Relaxed structures from a DFT study of Ru at the coincidence interface of Mo(110) with Al-terminated α-Al2O3(0001)

They can include metastable forms and reference structures, such as a clean host or a free molecule. Learned potentials proposed many of the starting structures, and made any amorphous part.

A periodic cell (Al32Mo69O48Ru), relaxed in r2SCAN with the first 27 atoms held:
150
Lattice="6.3667 5.1451 0 -5.4572 7.7176 0 0.1768 0.0924 24.0714" pbc="T T T"
O 5.239 6.445 20.442
O 1.099 3.025 20.467
O 3.167 4.872 20.519
O 0.704 5.77 20.513
O -1.648 6.896 20.548
O 0.429 8.667 20.546
O -2.083 9.647 20.523
O 0.149 11.355 20.457
O -1.373 4.248 20.568
O 2.981 7.551 20.59
O -4.165 8.044 20.561
O 2.474 10.257 20.609
Al -0.515 2.808 21.089
Al 4.003 3.462 21.083
Al -3.272 6.664 21.111
Al 1.34 7.282 21.09
Mo -1.256 5.036 23.339
Mo 3.264 7.663 23.337
Mo 2.335 2.534 23.378
Mo 1.412 5.126 23.393
Mo -4.881 7.73 23.399
Mo 2.358 10.253 23.37
Mo 4.191 5.142 23.454
Mo -2.11 7.685 23.47
Mo -0.348 10.283 23.501
Mo 0.545 7.733 23.584
Mo -0.367 2.527 23.663
Mo 1.301 1.146 1.522
Mo -2.385 3.748 1.502
Mo 3.076 3.733 1.489
Mo 0.38 3.76 1.548
Mo -3.258 6.306 1.482
Mo -0.55 6.294 1.532
Mo 2.187 6.317 1.508
Mo -1.466 8.901 1.548
Mo 1.304 8.885 1.543
Mo 0.386 11.455 1.497
Mo 4.885 6.286 1.573
Mo -0.549 2.447 3.76
Mo 2.18 2.446 3.765
Mo -1.466 5.018 3.753
Mo 1.271 5.017 3.757
Mo 3.998 5.015 3.754
Mo -5.09 7.589 3.762
Mo -2.367 7.586 3.765
Mo 0.36 7.592 3.767
Mo 3.084 7.601 3.772
Mo -0.554 10.169 3.76
Mo 2.18 10.169 3.759
Mo 1.255 1.152 5.98
Mo -2.379 3.727 5.993
Mo 0.351 3.734 5.989
Mo 3.088 3.737 6.003
Mo -3.283 6.305 5.992
Mo -0.549 6.308 5.993
Mo 2.173 6.301 5.986
Mo 4.893 6.297 5.988
Mo -1.475 8.881 5.997
Mo 1.248 8.879 6.01
Mo 0.357 11.438 5.991
Mo -0.564 2.433 8.214
Mo 2.185 2.444 8.204
Mo -1.471 5.013 8.214
Mo 1.268 5.024 8.221
Mo 3.993 5.02 8.182
Mo -5.144 7.573 8.221
Mo -2.38 7.589 8.216
Mo 0.353 7.592 8.192
Mo 3.072 7.569 8.238
Mo 2.147 10.155 8.228
Mo -0.578 10.167 8.257
Mo 1.18 1.092 10.374
Mo -2.399 3.717 10.418
Mo 0.419 3.76 10.383
Mo -3.276 6.317 10.413
Mo -0.544 6.324 10.434
Mo 2.185 6.256 10.382
Ru 3.077 3.68 10.457
Mo 4.867 6.246 10.502
Mo -1.478 8.838 10.461
Mo 1.246 8.873 10.503
Mo 0.343 11.415 10.479
Mo 2.169 1.982 12.374
Mo -0.489 2.613 12.354
Mo -1.447 5.009 12.383
Mo 2.208 10.294 12.412
Al 2.984 7.683 12.853
Al 1.675 4.675 13.135
Al 6.086 5.119 13.153
Al -0.916 8.467 13.281
O 0.48 1.583 13.926
O 0.019 4.357 13.91
O 2.316 6.225 13.851
O 1.942 8.799 13.94
O 2.475 3.288 14.015
O -0.204 7.04 14.026
O 4.429 7.635 13.951
O -2.627 8.395 13.977
O 1.633 11.589 13.966
O 4.606 5.005 14.063
O -2.278 5.595 14.072
O -0.37 9.961 14.072
Al 4.088 3.51 14.912
Al -3.232 6.829 14.936
Al 1.291 7.365 14.97
Al -0.545 2.904 15.058
Al 3.804 6.204 15.245
Al 1.955 1.803 15.331
Al -0.833 5.699 15.283
Al 1.024 10.111 15.298
O 3.198 4.693 16.135
O 0.768 5.955 16.138
O -4.085 7.951 16.122
O 0.911 3.06 16.179
O -1.348 4.097 16.161
O 5.32 6.642 16.182
O -1.826 6.956 16.215
O 2.761 7.523 16.155
O 0.507 8.539 16.196
O -1.958 9.854 16.195
O 2.577 10.497 16.179
O 0.031 11.404 16.209
Al 1.63 4.598 17.049
Al 3.427 9.088 17.041
Al 6.166 5.228 17.05
Al -1.109 8.459 17.086
Al 4.106 3.479 17.549
Al -0.441 2.843 17.618
Al -3.176 6.686 17.577
Al 1.37 7.35 17.571
O 0.419 1.428 18.337
O 0.225 4.396 18.344
O 4.768 5.03 18.324
O 2.487 3.384 18.35
O -2.335 5.303 18.397
O 2.227 5.961 18.36
O -0.248 7.219 18.382
O 4.3 7.893 18.378
O -2.518 8.235 18.373
O 2.05 8.878 18.381
O -0.515 9.782 18.367
O 1.583 11.724 18.378
Al 1.914 1.764 19.394
Al -0.79 5.646 19.411
Al 3.764 6.285 19.382
Al 1.005 10.112 19.412
Al 1.653 4.523 19.628
Al 6.168 5.149 19.634
Al -1.102 8.386 19.675
Al 3.474 9.051 19.674

A periodic cell (Al32Mo69O48Ru), relaxed in r2SCAN with the first 27 atoms held:
150
Lattice="6.3667 5.1451 0 -5.4572 7.7176 0 0.1768 0.0924 24.0714" pbc="T T T"
O 5.239 6.445 20.442
O 1.099 3.025 20.467
O 3.167 4.872 20.519
O 0.704 5.77 20.513
O -1.648 6.896 20.548
O 0.429 8.667 20.546
O -2.083 9.647 20.523
O 0.149 11.355 20.457
O -1.373 4.248 20.568
O 2.981 7.551 20.59
O -4.165 8.044 20.561
O 2.474 10.257 20.609
Al -0.515 2.808 21.089
Al 4.003 3.462 21.083
Al -3.272 6.664 21.111
Al 1.34 7.282 21.09
Mo -1.256 5.036 23.339
Mo 3.264 7.663 23.337
Mo 2.335 2.534 23.378
Mo 1.412 5.126 23.393
Mo -4.881 7.73 23.399
Mo 2.358 10.253 23.37
Mo 4.191 5.142 23.454
Mo -2.11 7.685 23.47
Mo -0.348 10.283 23.501
Mo 0.545 7.733 23.584
Mo -0.367 2.527 23.663
Mo 1.305 1.142 1.521
Mo -2.379 3.745 1.502
Mo 3.082 3.729 1.488
Mo 0.386 3.756 1.546
Mo -3.253 6.301 1.479
Mo -0.545 6.291 1.532
Mo 2.193 6.313 1.505
Mo -1.462 8.898 1.547
Mo 1.311 8.881 1.54
Mo 0.391 11.45 1.496
Mo 4.891 6.28 1.57
Mo -0.536 2.441 3.761
Mo 2.191 2.438 3.766
Mo -1.454 5.009 3.753
Mo 1.284 5.01 3.755
Mo 4.011 5.005 3.755
Mo -5.076 7.582 3.762
Mo -2.355 7.58 3.766
Mo 0.372 7.581 3.766
Mo 3.098 7.59 3.77
Mo -0.537 10.16 3.757
Mo 2.192 10.159 3.759
Mo 1.272 1.14 5.984
Mo -2.357 3.713 5.992
Mo 0.366 3.719 5.988
Mo 3.11 3.72 5.992
Mo -3.264 6.288 5.993
Mo -0.532 6.298 5.989
Mo 2.188 6.285 5.985
Mo 4.913 6.283 5.989
Mo -1.456 8.864 5.992
Mo 1.273 8.86 6.005
Mo 0.377 11.42 5.991
Mo -0.544 2.415 8.216
Mo 2.207 2.431 8.213
Mo -1.443 4.999 8.224
Mo 1.293 5.017 8.2
Mo 4 4.979 8.192
Mo -5.118 7.552 8.216
Mo -2.36 7.564 8.212
Mo 0.375 7.577 8.2
Mo 3.106 7.557 8.231
Mo -0.537 10.136 8.24
Mo 2.189 10.124 8.226
Mo 1.191 1.086 10.344
Mo -2.333 3.664 10.399
Mo 0.47 3.763 10.409
Mo 2.194 6.232 10.388
Mo -3.22 6.3 10.438
Mo 0.384 11.389 10.429
Mo 3.1 3.64 10.49
Mo 4.841 6.161 10.49
Mo -0.533 6.314 10.469
Mo -1.47 8.851 10.479
Mo 1.305 8.86 10.504
Ru -0.523 2.441 12.237
Mo 2.116 1.947 12.38
Mo -1.422 4.91 12.408
Mo 2.357 10.299 12.437
Al 2.947 7.672 12.856
Al 1.638 4.688 13.193
Al 6.076 5.136 13.204
Al -0.933 8.491 13.301
O 0.454 1.591 13.945
O 2.306 6.238 13.884
O 4.42 7.68 13.893
O 1.92 8.813 13.946
O 1.634 11.588 13.949
O 2.45 3.286 14.021
O 0.014 4.467 14
O -2.297 5.616 14.033
O -2.645 8.405 13.989
O 4.58 5.017 14.069
O -0.214 7.081 14.05
O -0.394 9.981 14.087
Al 4.065 3.519 14.92
Al -3.239 6.838 14.943
Al -0.549 2.931 14.996
Al 1.279 7.39 14.987
Al 1.939 1.816 15.342
Al -0.821 5.708 15.277
Al 3.787 6.218 15.255
Al 1.01 10.124 15.288
O -1.363 4.102 16.149
O 3.184 4.702 16.14
O -4.097 7.959 16.122
O 0.896 3.076 16.176
O 0.764 5.988 16.171
O 5.309 6.66 16.166
O -1.833 6.959 16.212
O 2.759 7.54 16.157
O 0.501 8.561 16.209
O -1.972 9.863 16.205
O 2.57 10.509 16.17
O 0.02 11.418 16.207
Al 6.152 5.243 17.046
Al 3.421 9.098 17.036
Al 1.616 4.607 17.053
Al -1.116 8.466 17.086
Al -0.454 2.85 17.587
Al 4.1 3.484 17.552
Al -3.183 6.69 17.578
Al 1.362 7.352 17.576
O 0.41 1.436 18.329
O 0.218 4.398 18.344
O 4.762 5.035 18.323
O 2.481 3.387 18.353
O -2.34 5.308 18.396
O 2.224 5.967 18.367
O -0.256 7.225 18.388
O 4.297 7.898 18.376
O -2.525 8.238 18.373
O 2.047 8.883 18.382
O -0.521 9.788 18.371
O 1.577 11.727 18.378
Al 1.91 1.768 19.388
Al -0.791 5.647 19.407
Al 3.763 6.289 19.38
Al 1.004 10.114 19.409
Al 1.651 4.524 19.627
Al 6.167 5.15 19.631
Al -1.104 8.387 19.675
Al 3.474 9.051 19.671

A slab (Al32Mo69O48Ru), relaxed in r2SCAN with the first 27 atoms held:
150
Lattice="6.3667 5.1451 0 -5.4572 7.7176 0 0 0 35.6" pbc="T T F"
O 1.099 3.025 13.116
O 5.239 6.445 13.091
O 0.149 11.355 13.106
O -1.373 4.248 13.217
O 3.167 4.872 13.168
O 0.704 5.77 13.162
O -1.648 6.896 13.197
O 2.981 7.551 13.239
O -4.165 8.044 13.21
O 0.429 8.667 13.195
O -2.083 9.647 13.171
O 2.474 10.257 13.258
Al -0.515 2.808 13.738
Al 4.003 3.462 13.732
Al 1.34 7.282 13.739
Al -3.272 6.664 13.76
Mo 2.335 2.534 16.026
Mo -1.256 5.036 15.988
Mo 1.412 5.126 16.042
Mo -4.881 7.73 16.048
Mo 3.264 7.663 15.986
Mo 2.358 10.253 16.019
Mo 4.191 5.142 16.103
Mo -2.11 7.685 16.119
Mo 0.545 7.733 16.233
Mo -0.348 10.283 16.15
Mo -0.367 2.527 16.312
Al 1.685 4.624 6.51
Al 6.235 5.263 6.5
Al -1.048 8.481 6.503
Al 3.499 9.127 6.514
O 2.569 3.195 6.646
O 0.497 1.675 6.664
O 0.028 4.401 6.686
O 4.578 5.042 6.675
O -2.232 5.535 6.676
O 2.314 6.181 6.669
O -0.164 7.057 6.665
O 4.385 7.702 6.652
O -2.702 8.254 6.683
O 1.844 8.899 6.693
O -0.41 10.033 6.669
O 1.659 11.553 6.659
Al 4.071 3.538 7.548
Al -0.478 2.894 7.553
Al -3.207 6.753 7.563
Al 1.34 7.395 7.566
Al 1.954 1.799 7.814
Al -0.776 5.657 7.825
Al 3.773 6.303 7.813
Al 1.044 10.157 7.826
O 0.932 3.06 8.835
O -1.36 4.055 8.811
O 3.187 4.698 8.788
O 0.764 5.972 8.831
O 5.309 6.617 8.82
O -4.088 7.906 8.801
O 0.462 8.551 8.822
O -1.965 9.823 8.826
O 2.582 10.464 8.842
O 0.022 11.415 8.839
O -1.8 6.913 8.855
O 2.75 7.563 8.853
Al 1.613 4.588 9.694
Al 6.155 5.235 9.693
Al -1.126 8.442 9.715
Al 3.43 9.085 9.72
Al -0.458 2.836 10.157
Al 4.092 3.468 10.153
Al -3.196 6.685 10.169
Al 1.35 7.338 10.168
O 0.399 1.43 10.992
O 2.493 3.373 11.015
O 0.218 4.382 11.002
O 4.761 5.015 10.982
O 2.218 5.961 11.027
O -0.249 7.217 11.05
O 4.309 7.889 11.043
O -2.524 8.224 11.027
O -0.529 9.782 11.023
O 1.581 11.708 11.044
O -2.349 5.306 11.06
O 2.038 8.868 11.052
Al 1.915 1.78 11.99
Al -0.788 5.644 12.014
Al 3.77 6.29 11.987
Al 1.005 10.122 12.015
Al 1.652 4.527 12.254
Al 6.171 5.154 12.259
Al -1.102 8.386 12.297
Al 3.473 9.05 12.307
Mo 1.484 1.243 18.242
Mo -2.203 3.844 18.225
Mo 3.259 3.83 18.205
Mo -3.078 6.4 18.2
Mo 2.37 6.409 18.224
Mo 0.566 11.549 18.218
Mo 0.561 3.855 18.263
Mo -0.369 6.392 18.251
Mo 5.07 6.382 18.286
Mo -1.286 8.999 18.265
Mo 1.488 8.979 18.255
Mo -0.361 2.547 20.48
Mo 2.367 2.545 20.484
Mo -1.278 5.116 20.468
Mo 1.458 5.115 20.476
Mo 4.184 5.118 20.475
Mo -4.901 7.689 20.477
Mo -2.179 7.688 20.485
Mo 0.549 7.691 20.485
Mo 3.273 7.697 20.484
Mo -0.364 10.269 20.467
Mo 2.367 10.27 20.476
Mo 1.448 1.258 22.701
Mo -2.183 3.829 22.701
Mo 0.547 3.835 22.707
Mo 3.284 3.833 22.708
Mo -3.086 6.405 22.701
Mo -0.358 6.411 22.704
Mo 2.363 6.403 22.704
Mo 5.09 6.399 22.702
Mo -1.286 8.983 22.715
Mo 1.445 8.979 22.711
Mo 0.556 11.546 22.708
Mo -0.355 2.548 24.933
Mo -1.278 5.121 24.925
Mo 1.473 5.136 24.937
Mo 4.197 5.114 24.902
Mo -4.92 7.678 24.922
Mo -2.18 7.707 24.931
Mo 0.532 7.695 24.905
Mo 3.264 7.668 24.935
Mo 2.362 10.26 24.934
Mo 2.363 2.553 24.963
Mo -0.373 10.262 24.962
Mo 3.319 3.869 27.143
Mo -0.404 6.394 27.105
Mo 2.372 6.4 27.053
Mo 5.138 6.434 27.138
Mo -1.305 8.956 27.133
Mo 1.456 8.988 27.127
Mo 0.539 11.578 27.139
Mo 1.475 1.231 27.193
Mo -2.182 3.802 27.161
Mo 0.573 3.861 27.175
Mo -3.138 6.406 27.18
Ru 2.26 2.619 28.974
Mo 2.45 10.19 29.025
Mo -0.38 2.667 29.102
Mo -1.321 5.022 29.09

A slab (Al32Mo70O48Ru), relaxed in r2SCAN with the first 27 atoms held:
151
Lattice="6.3667 5.1451 0 -5.4572 7.7176 0 0 0 35.6" pbc="T T F"
O 1.099 3.025 13.116
O 5.239 6.445 13.091
O 0.149 11.355 13.106
O -1.373 4.248 13.217
O 3.167 4.872 13.168
O 0.704 5.77 13.162
O -1.648 6.896 13.197
O 2.981 7.551 13.239
O -4.165 8.044 13.21
O 0.429 8.667 13.195
O -2.083 9.647 13.171
O 2.474 10.257 13.258
Al -0.515 2.808 13.738
Al 4.003 3.462 13.732
Al 1.34 7.282 13.739
Al -3.272 6.664 13.76
Mo 2.335 2.534 16.026
Mo -1.256 5.036 15.988
Mo 1.412 5.126 16.042
Mo -4.881 7.73 16.048
Mo 3.264 7.663 15.986
Mo 2.358 10.253 16.019
Mo 4.191 5.142 16.103
Mo -2.11 7.685 16.119
Mo 0.545 7.733 16.233
Mo -0.348 10.283 16.15
Mo -0.367 2.527 16.312
Al 1.684 4.624 6.51
Al 6.234 5.263 6.5
Al -1.048 8.481 6.503
Al 3.499 9.127 6.514
O 2.569 3.195 6.646
O 0.497 1.675 6.664
O 0.028 4.401 6.686
O 4.578 5.042 6.675
O -2.232 5.535 6.676
O 2.314 6.181 6.669
O -0.164 7.057 6.665
O 4.385 7.702 6.653
O -2.702 8.254 6.683
O 1.844 8.899 6.694
O -0.41 10.032 6.669
O 1.659 11.553 6.659
Al 4.071 3.538 7.548
Al -0.479 2.894 7.553
Al -3.207 6.753 7.563
Al 1.34 7.395 7.566
Al 1.954 1.799 7.814
Al -0.776 5.657 7.825
Al 3.773 6.303 7.813
Al 1.044 10.157 7.826
O 0.932 3.06 8.835
O -1.36 4.055 8.811
O 3.187 4.698 8.788
O 0.764 5.971 8.831
O 5.309 6.617 8.82
O -4.088 7.907 8.801
O 0.462 8.551 8.822
O -1.966 9.823 8.826
O 2.582 10.464 8.842
O 0.022 11.415 8.839
O -1.801 6.913 8.855
O 2.75 7.563 8.853
Al 1.613 4.588 9.694
Al 6.154 5.235 9.693
Al -1.127 8.442 9.715
Al 3.43 9.085 9.72
Al -0.458 2.836 10.157
Al 4.092 3.468 10.153
Al -3.196 6.686 10.169
Al 1.35 7.338 10.168
O 0.399 1.43 10.992
O 2.493 3.373 11.015
O 0.218 4.381 11.002
O 4.761 5.015 10.982
O 2.218 5.961 11.027
O -0.249 7.217 11.05
O 4.309 7.889 11.043
O -2.524 8.224 11.027
O -0.529 9.782 11.023
O 1.581 11.708 11.044
O -2.349 5.306 11.06
O 2.038 8.868 11.052
Al 1.914 1.779 11.99
Al -0.788 5.644 12.014
Al 3.77 6.29 11.987
Al 1.005 10.122 12.015
Al 1.652 4.528 12.254
Al 6.171 5.154 12.259
Al -1.102 8.386 12.297
Al 3.473 9.05 12.307
Mo 1.483 1.242 18.242
Mo -2.204 3.843 18.225
Mo 3.259 3.83 18.205
Mo -3.075 6.402 18.2
Mo -0.366 6.39 18.25
Mo 2.37 6.409 18.222
Mo 0.569 11.549 18.217
Mo 0.562 3.853 18.264
Mo 5.071 6.38 18.287
Mo -1.284 8.999 18.265
Mo 1.49 8.98 18.256
Mo -0.359 2.544 20.478
Mo 2.37 2.544 20.482
Mo -1.278 5.115 20.467
Mo 1.462 5.114 20.475
Mo 4.189 5.115 20.472
Mo -4.898 7.687 20.48
Mo -2.18 7.683 20.481
Mo 0.551 7.687 20.484
Mo 3.277 7.695 20.484
Mo -0.365 10.266 20.469
Mo 2.367 10.266 20.477
Mo 1.451 1.256 22.694
Mo -2.183 3.824 22.706
Mo 0.54 3.838 22.701
Mo 3.282 3.832 22.714
Mo -3.079 6.402 22.703
Mo -0.356 6.405 22.703
Mo 2.37 6.397 22.707
Mo 5.093 6.398 22.707
Mo -1.273 8.979 22.709
Mo 1.453 8.972 22.711
Mo 0.559 11.543 22.711
Mo -0.365 2.543 24.938
Mo 2.365 2.572 24.912
Mo -1.273 5.11 24.932
Mo 1.463 5.139 24.94
Mo 4.195 5.098 24.929
Mo -4.921 7.664 24.915
Mo -2.176 7.7 24.926
Mo 0.546 7.687 24.91
Mo -0.365 10.243 24.947
Mo 3.268 7.668 24.95
Mo 2.366 10.252 24.951
Mo 1.475 1.255 27.119
Mo 3.245 3.808 27.139
Mo -0.39 6.401 27.124
Mo 2.38 6.402 27.068
Mo -1.262 9 27.092
Mo -2.179 3.813 27.206
Mo 0.555 3.854 27.183
Mo -3.081 6.403 27.151
Mo 5.107 6.377 27.156
Mo 1.467 9.001 27.153
Mo 0.494 11.518 27.203
Ru -4.74 7.59 29.014
Mo 2.114 2.43 29.136
Mo -0.292 2.564 29.143
Mo -1.348 5.111 29.113
Mo 2.491 10.3 29.142

A slab (Al32Mo69O48Ru), relaxed in r2SCAN with the first 27 atoms held:
150
Lattice="6.3667 5.1451 0 -5.4572 7.7176 0 0 0 35.6" pbc="T T F"
O 1.099 3.025 13.116
O 5.239 6.445 13.091
O 0.149 11.355 13.106
O -1.373 4.248 13.217
O 3.167 4.872 13.168
O 0.704 5.77 13.162
O -1.648 6.896 13.197
O 2.981 7.551 13.239
O -4.165 8.044 13.21
O 0.429 8.667 13.195
O -2.083 9.647 13.171
O 2.474 10.257 13.258
Al -0.515 2.808 13.738
Al 4.003 3.462 13.732
Al 1.34 7.282 13.739
Al -3.272 6.664 13.76
Mo 2.335 2.534 16.026
Mo -1.256 5.036 15.988
Mo 1.412 5.126 16.042
Mo -4.881 7.73 16.048
Mo 3.264 7.663 15.986
Mo 2.358 10.253 16.019
Mo 4.191 5.142 16.103
Mo -2.11 7.685 16.119
Mo 0.545 7.733 16.233
Mo -0.348 10.283 16.15
Mo -0.367 2.527 16.312
Al 1.684 4.624 6.51
Al 6.235 5.263 6.5
Al -1.048 8.481 6.503
Al 3.499 9.127 6.514
O 2.569 3.195 6.646
O 0.497 1.675 6.664
O 0.028 4.401 6.686
O 4.578 5.042 6.675
O -2.232 5.535 6.676
O 2.314 6.181 6.669
O -0.164 7.057 6.665
O 4.385 7.702 6.653
O -2.702 8.254 6.683
O 1.844 8.899 6.694
O -0.41 10.032 6.669
O 1.659 11.553 6.659
Al 4.071 3.538 7.548
Al -0.478 2.894 7.553
Al -3.207 6.753 7.563
Al 1.34 7.395 7.566
Al 1.954 1.799 7.814
Al -0.776 5.657 7.825
Al 3.773 6.303 7.813
Al 1.044 10.157 7.826
O 0.932 3.06 8.835
O -1.36 4.055 8.811
O 3.187 4.698 8.789
O 0.764 5.971 8.831
O 5.309 6.617 8.82
O -4.088 7.907 8.801
O 0.462 8.551 8.822
O -1.965 9.823 8.826
O 2.582 10.464 8.842
O 0.022 11.415 8.839
O -1.801 6.913 8.855
O 2.75 7.563 8.853
Al 1.613 4.587 9.694
Al 6.155 5.235 9.693
Al -1.127 8.442 9.715
Al 3.43 9.085 9.72
Al -0.458 2.836 10.157
Al 4.092 3.468 10.153
Al -3.196 6.685 10.169
Al 1.35 7.338 10.168
O 0.399 1.43 10.992
O 2.493 3.373 11.015
O 0.218 4.381 11.002
O 4.761 5.015 10.982
O 2.218 5.961 11.027
O -0.249 7.217 11.05
O 4.309 7.889 11.043
O -2.524 8.224 11.027
O -0.529 9.782 11.023
O 1.581 11.708 11.044
O -2.349 5.306 11.06
O 2.038 8.868 11.052
Al 1.915 1.78 11.989
Al -0.788 5.644 12.014
Al 3.77 6.29 11.987
Al 1.005 10.122 12.015
Al 1.652 4.527 12.254
Al 6.171 5.154 12.259
Al -1.102 8.386 12.297
Al 3.473 9.05 12.307
Mo 1.486 1.242 18.242
Mo -2.201 3.844 18.225
Mo 3.261 3.83 18.204
Mo -3.075 6.401 18.199
Mo 2.373 6.409 18.224
Mo 0.569 11.548 18.217
Mo 0.564 3.854 18.264
Mo -0.365 6.391 18.251
Mo 5.074 6.381 18.287
Mo -1.283 8.999 18.266
Mo 1.491 8.979 18.255
Mo -0.354 2.545 20.478
Mo 2.372 2.544 20.485
Mo -1.275 5.115 20.467
Mo 1.463 5.113 20.475
Mo 4.191 5.114 20.476
Mo -4.894 7.688 20.48
Mo -2.174 7.685 20.484
Mo 0.555 7.689 20.483
Mo 3.28 7.693 20.481
Mo -0.359 10.267 20.466
Mo 2.372 10.268 20.477
Mo 1.456 1.251 22.703
Mo -2.172 3.828 22.7
Mo 0.548 3.836 22.707
Mo 3.292 3.83 22.711
Mo -3.075 6.403 22.704
Mo -0.351 6.408 22.702
Mo 2.376 6.401 22.703
Mo 5.098 6.395 22.704
Mo -1.279 8.98 22.717
Mo 1.454 8.977 22.706
Mo 0.561 11.542 22.71
Mo -0.351 2.542 24.932
Mo 2.362 2.556 24.947
Mo 1.468 5.137 24.932
Mo 4.199 5.104 24.91
Mo -4.91 7.676 24.923
Mo -2.161 7.705 24.936
Mo 0.545 7.687 24.896
Mo 3.268 7.664 24.92
Mo 2.375 10.259 24.927
Mo -1.267 5.117 24.951
Mo -0.351 10.261 24.964
Mo 3.255 3.824 27.133
Mo 2.366 6.402 27.052
Mo 5.148 6.405 27.123
Mo -1.249 8.956 27.122
Mo 1.481 8.984 27.136
Mo 1.486 1.259 27.19
Mo -2.219 3.762 27.159
Mo 0.537 3.882 27.172
Mo -3.094 6.4 27.153
Mo -0.345 6.447 27.154
Mo 0.582 11.563 27.154
Ru -1.344 5.004 29.019
Mo 2.4 10.304 29.006
Mo -0.239 2.606 29.117
Mo 2.204 2.573 29.067

A slab (Al32Mo69O48Ru), relaxed in r2SCAN with the first 27 atoms held:
150
Lattice="6.3667 5.1451 0 -5.4572 7.7176 0 0 0 35.6" pbc="T T F"
O 1.099 3.025 13.116
O 5.239 6.445 13.091
O 0.149 11.355 13.106
O -1.373 4.248 13.217
O 3.167 4.872 13.168
O 0.704 5.77 13.162
O -1.648 6.896 13.197
O 2.981 7.551 13.239
O -4.165 8.044 13.21
O 0.429 8.667 13.195
O -2.083 9.647 13.171
O 2.474 10.257 13.258
Al -0.515 2.808 13.738
Al 4.003 3.462 13.732
Al 1.34 7.282 13.739
Al -3.272 6.664 13.76
Mo 2.335 2.534 16.026
Mo -1.256 5.036 15.988
Mo 1.412 5.126 16.042
Mo -4.881 7.73 16.048
Mo 3.264 7.663 15.986
Mo 2.358 10.253 16.019
Mo 4.191 5.142 16.103
Mo -2.11 7.685 16.119
Mo 0.545 7.733 16.233
Mo -0.348 10.283 16.15
Mo -0.367 2.527 16.312
Al 1.685 4.624 6.51
Al 6.235 5.263 6.5
Al -1.048 8.481 6.503
Al 3.499 9.127 6.513
O 2.569 3.195 6.646
O 0.497 1.675 6.664
O 0.028 4.401 6.686
O 4.578 5.043 6.675
O -2.232 5.535 6.676
O 2.314 6.181 6.669
O -0.164 7.057 6.665
O 4.385 7.702 6.652
O -2.702 8.254 6.683
O 1.844 8.899 6.693
O -0.41 10.033 6.669
O 1.659 11.553 6.659
Al 4.071 3.538 7.548
Al -0.478 2.894 7.553
Al -3.207 6.753 7.563
Al 1.34 7.395 7.566
Al 1.954 1.799 7.814
Al -0.776 5.657 7.825
Al 3.773 6.303 7.813
Al 1.044 10.157 7.826
O 0.932 3.061 8.835
O -1.36 4.055 8.811
O 3.187 4.698 8.788
O 0.764 5.972 8.831
O 5.309 6.618 8.82
O -4.088 7.907 8.801
O 0.462 8.551 8.822
O -1.966 9.823 8.826
O 2.582 10.464 8.842
O 0.022 11.415 8.839
O -1.801 6.913 8.855
O 2.75 7.563 8.852
Al 1.613 4.588 9.694
Al 6.155 5.235 9.693
Al -1.126 8.442 9.715
Al 3.43 9.085 9.72
Al -0.458 2.836 10.157
Al 4.092 3.468 10.153
Al -3.196 6.686 10.169
Al 1.35 7.338 10.168
O 0.399 1.43 10.992
O 2.493 3.373 11.015
O 0.218 4.382 11.002
O 4.761 5.015 10.982
O 2.218 5.961 11.027
O -0.249 7.217 11.05
O 4.309 7.89 11.043
O -2.524 8.224 11.027
O -0.529 9.782 11.023
O 1.581 11.709 11.044
O -2.349 5.307 11.06
O 2.038 8.868 11.052
Al 1.915 1.78 11.989
Al -0.788 5.644 12.014
Al 3.77 6.29 11.987
Al 1.005 10.122 12.015
Al 1.652 4.527 12.254
Al 6.171 5.154 12.259
Al -1.102 8.386 12.297
Al 3.473 9.05 12.307
Mo 1.486 1.243 18.244
Mo -2.201 3.846 18.225
Mo 3.261 3.833 18.204
Mo -3.077 6.401 18.199
Mo 2.371 6.412 18.225
Mo 0.568 11.551 18.218
Mo 0.564 3.855 18.264
Mo -0.367 6.393 18.251
Mo 5.072 6.384 18.288
Mo -1.284 9 18.266
Mo 1.49 8.981 18.256
Mo 2.37 2.547 20.484
Mo -0.357 2.551 20.477
Mo -1.276 5.118 20.468
Mo 1.461 5.118 20.475
Mo 4.188 5.119 20.476
Mo -4.899 7.692 20.477
Mo -2.174 7.69 20.485
Mo 0.552 7.691 20.485
Mo 3.277 7.698 20.487
Mo -0.361 10.27 20.466
Mo 2.37 10.273 20.476
Mo 1.45 1.26 22.697
Mo -2.177 3.831 22.703
Mo 0.551 3.838 22.706
Mo 3.289 3.836 22.708
Mo -3.083 6.403 22.696
Mo -0.35 6.415 22.705
Mo 2.366 6.409 22.706
Mo 5.094 6.402 22.707
Mo -1.28 8.982 22.716
Mo 1.449 8.982 22.716
Mo 0.564 11.549 22.706
Mo -0.351 2.55 24.93
Mo 2.373 2.547 24.934
Mo -1.268 5.128 24.937
Mo 1.476 5.147 24.946
Mo 4.195 5.119 24.9
Mo -4.915 7.676 24.932
Mo -2.178 7.696 24.906
Mo 0.542 7.704 24.908
Mo 3.262 7.678 24.946
Mo -0.355 10.284 24.959
Mo 2.373 10.259 24.951
Ru -1.254 8.919 27.037
Mo 3.256 3.818 27.137
Mo -0.387 6.416 27.146
Mo 2.366 6.418 27.068
Mo 5.129 6.404 27.122
Mo 0.541 11.564 27.107
Mo 1.482 1.259 27.165
Mo -2.163 3.81 27.174
Mo 0.574 3.854 27.176
Mo -3.104 6.418 27.187
Mo 1.488 9.006 27.175
Mo 2.324 2.531 29.006
Mo 2.492 10.237 29.043
Mo -0.257 2.592 29.084
Mo -1.291 5.05 29.087
